Relaxed structures: F-43m CdS(111)A on R-3m RbHoSe2(0001)

4 cells of CdS(111)A on 4 of RbHoSe2(0001), with [1-10] along [1-210]; the film is strained by +0.8% and +0.8% in the plane and −0.7% along its normal. The learned potential PET-MAD placed the film on the substrate, for up to three pairs of terminations. DFT then relaxed up to 6 Å on each side of the interface, with the rest of the substrate held and the rest of the film rigid, and the same atoms of each slab alone.

The interface (28 Cd, 12 Ho, 12 Rb, 28 S and 24 Se atoms), relaxed in r2SCAN+rVV10:
104
Lattice="-8.3524 0 0 4.1762 -7.2334 0 0 0 60.48" pbc="T T F"
Rb -2.105 -3.631 6.841
Rb -4.193 -0.014 6.841
Se -4.188 -4.83 8.963
Se 0.01 -4.817 8.958
Se -6.276 -1.213 8.963
Se -2.079 -1.201 8.958
Ho -2.108 -6.039 10.533
Ho 2.1 -6.023 10.524
Ho -4.196 -2.423 10.533
Ho 0.012 -2.407 10.524
Se -2.088 -3.617 12.107
Se 2.088 -3.617 12.107
Se -4.176 0 12.107
Se 0 0 12.107
Rb -4.176 -4.822 14.504
Rb 0 -4.822 14.504
Rb -6.264 -1.206 14.504
Rb -2.088 -1.206 14.504
Se -2.088 -6.028 16.902
Se 2.088 -6.028 16.902
Se -4.176 -2.411 16.902
Se 0 -2.411 16.902
Ho -2.088 -3.617 18.454
Ho 2.088 -3.617 18.454
Ho -4.176 0 18.454
Ho 0 0 18.454
Se -4.176 -4.822 20.005
Se 0 -4.822 20.005
Se -6.264 -1.206 20.005
Se -2.088 -1.206 20.005
Rb -2.088 -6.028 22.403
Rb 2.088 -6.028 22.403
Rb -4.176 -2.411 22.403
Rb 0 -2.411 22.403
Se 2.068 -3.632 24.805
Se -0.026 -0.018 24.825
Se 0.082 -7.206 24.872
Se -2.023 -3.56 24.871
Ho -4.171 -4.801 26.334
Ho -6.241 -1.217 26.335
Ho 0.037 -4.8 26.435
Ho -2.049 -1.182 26.492
Se -2.13 -6.054 27.714
Se -4.199 -2.425 27.863
Se 2.181 -5.967 28.117
Se 0.097 -2.36 28.118
Rb -0.288 -7.188 29.935
Rb -2.193 -3.892 29.934
Cd 2.461 -5.811 31.065
Cd 0.374 -2.199 31.063
S 0.355 -4.62 31.838
S -1.964 -1.138 31.873
S -3.885 -4.895 32.232
Cd -4.321 -2.499 32.245
S -6.18 -0.926 32.228
Cd 0.177 -4.718 34.356
Cd -1.937 -1.118 34.453
Cd -4.01 -4.776 34.759
Cd -6.144 -1.075 34.757
S 0.19 -7.102 35.373
S -6.124 -3.531 35.423
S -1.88 -3.52 35.373
S -4.095 -7.184 35.459
Cd -4.014 -7.131 37.946
Cd 0.162 -7.131 37.946
Cd -6.102 -3.514 37.946
Cd -1.926 -3.514 37.946
S -1.926 -5.926 38.765
S 2.251 -5.926 38.765
S -4.014 -2.309 38.765
S 0.163 -2.309 38.765
Cd -1.926 -5.926 41.307
Cd 2.25 -5.926 41.307
Cd -4.014 -2.309 41.307
Cd 0.162 -2.309 41.307
S -4.014 -4.721 42.126
S 0.162 -4.721 42.126
S -6.102 -1.104 42.126
S -1.926 -1.104 42.126
Cd -4.014 -4.72 44.669
Cd 0.162 -4.72 44.669
Cd -6.102 -1.103 44.669
Cd -1.926 -1.103 44.669
S -4.014 -7.132 45.488
S 0.163 -7.132 45.488
S -6.102 -3.515 45.488
S -1.926 -3.515 45.488
Cd -4.014 -7.131 48.03
Cd 0.162 -7.131 48.03
Cd -6.102 -3.514 48.03
Cd -1.926 -3.514 48.03
S -1.93 -5.921 48.777
S 2.254 -5.925 48.779
S -4.013 -2.314 48.776
S 0.161 -2.31 48.99
Cd -2.114 -5.825 51.283
Cd 2.414 -5.828 51.294
Cd -4.026 -2.503 51.288
Cd 0.142 -2.302 51.602
S 0.15 -4.818 52.21
S -6.027 -1.05 52.211
S -2.03 -1.049 52.218
S -4.023 -4.716 52.38
Cd 0.143 -7.125 53.168

The strained slab of F-43m CdS(111)A alone (28 Cd and 28 S atoms), relaxed in r2SCAN+rVV10:
56
Lattice="-8.3524 0 0 4.1762 -7.2334 0 0 0 34.56" pbc="T T F"
Cd 2.318 -5.733 6.667
S 0.065 -4.784 6.747
Cd -4.078 -2.352 6.667
Cd 0.385 -2.36 6.666
S -3.78 -4.781 6.751
S -1.849 -1.074 6.788
S -6.027 -0.873 6.757
Cd -3.925 -4.71 9.281
Cd 0.195 -4.711 9.278
Cd -6.037 -1.05 9.287
Cd -1.859 -1.078 9.363
S -6.042 -3.491 10.116
S -3.951 -7.106 10.151
S 0.229 -7.107 10.15
S -1.863 -3.488 10.15
Cd -3.96 -7.113 12.672
Cd 0.216 -7.113 12.672
Cd -6.048 -3.497 12.672
Cd -1.872 -3.497 12.672
S -1.872 -5.908 13.491
S 2.305 -5.908 13.491
S -3.96 -2.291 13.491
S 0.216 -2.291 13.491
Cd -1.872 -5.908 16.033
Cd 2.304 -5.908 16.033
Cd -3.96 -2.291 16.033
Cd 0.216 -2.291 16.033
S -3.96 -4.702 16.852
S 0.216 -4.702 16.852
S -6.048 -1.086 16.852
S -1.872 -1.086 16.852
Cd -3.96 -4.702 19.395
Cd 0.216 -4.702 19.395
Cd -6.048 -1.085 19.395
Cd -1.872 -1.085 19.395
S -3.96 -7.114 20.214
S 0.216 -7.114 20.214
S -6.048 -3.497 20.214
S -1.872 -3.497 20.214
Cd -3.96 -7.113 22.756
Cd 0.216 -7.113 22.756
Cd -6.048 -3.497 22.756
Cd -1.872 -3.497 22.756
S -1.876 -5.903 23.503
S 2.308 -5.907 23.505
S -3.959 -2.296 23.501
S 0.215 -2.292 23.716
Cd -2.06 -5.807 26.009
Cd 2.468 -5.81 26.02
Cd -3.972 -2.485 26.014
Cd 0.196 -2.284 26.328
S 0.204 -4.8 26.936
S -5.973 -1.032 26.937
S -1.977 -1.031 26.944
S -3.969 -4.698 27.106
Cd 0.197 -7.107 27.894

The interface (28 Cd, 12 Ho, 12 Rb, 28 S and 24 Se atoms), relaxed in r2SCAN+rVV10:
104
Lattice="-8.3524 0 0 4.1762 -7.2334 0 0 0 64" pbc="T T F"
Rb -2.105 -3.631 7.668
Rb -4.193 -0.014 7.668
Se -4.188 -4.83 9.79
Se 0.01 -4.817 9.784
Se -6.276 -1.213 9.79
Se -2.079 -1.201 9.784
Ho -2.108 -6.039 11.359
Ho 2.1 -6.023 11.35
Ho -4.196 -2.423 11.359
Ho 0.012 -2.407 11.35
Se -2.088 -3.617 12.933
Se 2.088 -3.617 12.933
Se -4.176 0 12.933
Se 0 0 12.933
Rb -4.176 -4.822 15.33
Rb 0 -4.822 15.33
Rb -6.264 -1.206 15.33
Rb -2.088 -1.206 15.33
Se -2.088 -6.028 17.728
Se 2.088 -6.028 17.728
Se -4.176 -2.411 17.728
Se 0 -2.411 17.728
Ho -2.088 -3.617 19.28
Ho 2.088 -3.617 19.28
Ho -4.176 0 19.28
Ho 0 0 19.28
Se -4.176 -4.822 20.832
Se 0 -4.822 20.832
Se -6.264 -1.206 20.832
Se -2.088 -1.206 20.832
Rb -2.088 -6.028 23.229
Rb 2.088 -6.028 23.229
Rb -4.176 -2.411 23.229
Rb 0 -2.411 23.229
Se -4.171 -7.231 25.617
Se -6.256 -3.613 25.613
Se -2.095 -3.619 25.622
Se -4.18 -0.009 25.622
Ho -4.197 -4.829 27.193
Ho 0.014 -4.813 27.175
Ho -6.282 -1.217 27.193
Ho -2.074 -1.197 27.187
Se -2.101 -6.03 28.695
Se 2.088 -6.021 28.715
Se -4.186 -2.412 28.727
Se 0.003 -2.41 28.715
Rb -0.03 -7.188 30.906
Rb -2.068 -3.657 30.907
S -1.234 -5.536 33.615
Cd -3.133 -4.45 35.133
Cd 0.672 -4.44 35.083
Cd -5.416 -0.498 35.123
S -5.406 -3.129 35.643
Cd -1.238 -0.714 36.036
S -3.32 -6.749 36.236
S 0.854 -6.737 36.224
S -1.223 -3.126 36.219
Cd -5.408 -3.131 38.383
Cd -3.315 -6.745 38.768
Cd 0.852 -6.745 38.758
Cd -1.232 -3.136 38.754
S -1.23 -5.543 39.462
S 2.946 -5.543 39.462
S -3.318 -1.926 39.462
S 0.858 -1.926 39.462
Cd -1.231 -5.542 42.005
Cd 2.945 -5.542 42.005
Cd -3.319 -1.926 42.005
Cd 0.857 -1.926 42.005
S -3.318 -4.337 42.824
S 0.858 -4.337 42.824
S -5.407 -0.721 42.824
S -1.23 -0.721 42.824
Cd -3.319 -4.337 45.366
Cd 0.857 -4.337 45.366
Cd -5.407 -0.72 45.366
Cd -1.231 -0.72 45.366
S -3.318 -6.748 46.185
S 0.858 -6.748 46.185
S -5.407 -3.132 46.185
S -1.23 -3.132 46.185
Cd -3.319 -6.748 48.727
Cd 0.857 -6.748 48.727
Cd -5.407 -3.131 48.727
Cd -1.231 -3.131 48.727
S -1.23 -5.543 49.546
S 2.946 -5.543 49.546
S -3.318 -1.926 49.546
S 0.858 -1.926 49.546
Cd -1.26 -5.527 52.092
Cd 2.949 -5.529 52.092
Cd -3.333 -1.938 52.092
Cd 0.846 -1.92 52.07
S -3.331 -4.331 52.871
S 0.845 -4.345 52.901
S -5.408 -0.707 52.908
S -1.254 -0.709 52.904
Cd -3.337 -4.327 55.442
Cd 0.838 -3.872 55.394
Cd -5.821 -0.941 55.401
Cd -0.847 -0.945 55.398
S -3.335 -6.689 56.366
S -1.292 -3.15 56.37
S -5.382 -3.15 56.367

The strained slab of F-43m CdS(111)A alone (28 Cd and 28 S atoms), relaxed in r2SCAN+rVV10:
56
Lattice="-8.3524 0 0 4.1762 -7.2334 0 0 0 35.84" pbc="T T F"
S 0.86 -1.923 6.545
Cd 0.858 -4.082 8.018
Cd -5.622 -0.843 8.021
Cd -1.009 -0.842 8.022
S 0.857 -6.746 8.595
Cd -3.319 -4.331 8.995
S -3.316 -6.736 9.16
S -5.402 -3.131 9.164
S -1.235 -3.132 9.162
Cd 0.845 -6.754 11.263
Cd -3.329 -6.762 11.673
Cd -5.424 -3.134 11.677
Cd -1.234 -3.134 11.677
S -1.241 -5.548 12.387
S 2.935 -5.548 12.387
S -3.329 -1.931 12.387
S 0.847 -1.931 12.387
Cd -1.241 -5.548 14.929
Cd 2.935 -5.548 14.929
Cd -3.329 -1.931 14.929
Cd 0.847 -1.931 14.929
S -3.329 -4.342 15.748
S 0.847 -4.342 15.748
S -5.417 -0.726 15.748
S -1.241 -0.726 15.748
Cd -3.329 -4.342 18.291
Cd 0.847 -4.342 18.291
Cd -5.418 -0.725 18.291
Cd -1.241 -0.725 18.291
S -3.329 -6.754 19.11
S 0.847 -6.754 19.11
S -5.417 -3.137 19.11
S -1.241 -3.137 19.11
Cd -3.329 -6.753 21.652
Cd 0.847 -6.753 21.652
Cd -5.418 -3.136 21.652
Cd -1.241 -3.136 21.652
S -1.241 -5.548 22.471
S 2.935 -5.548 22.471
S -3.329 -1.931 22.471
S 0.847 -1.931 22.471
Cd -1.271 -5.533 25.017
Cd 2.938 -5.534 25.017
Cd -3.343 -1.943 25.017
Cd 0.836 -1.925 24.994
S 0.835 -4.35 25.826
S -3.342 -4.336 25.796
S -5.418 -0.712 25.833
S -1.264 -0.715 25.829
Cd 0.828 -3.877 28.318
Cd -5.831 -0.946 28.326
Cd -0.857 -0.95 28.323
Cd -3.347 -4.333 28.367
S -3.346 -6.695 29.291
S -5.393 -3.155 29.292
S -1.303 -3.155 29.295
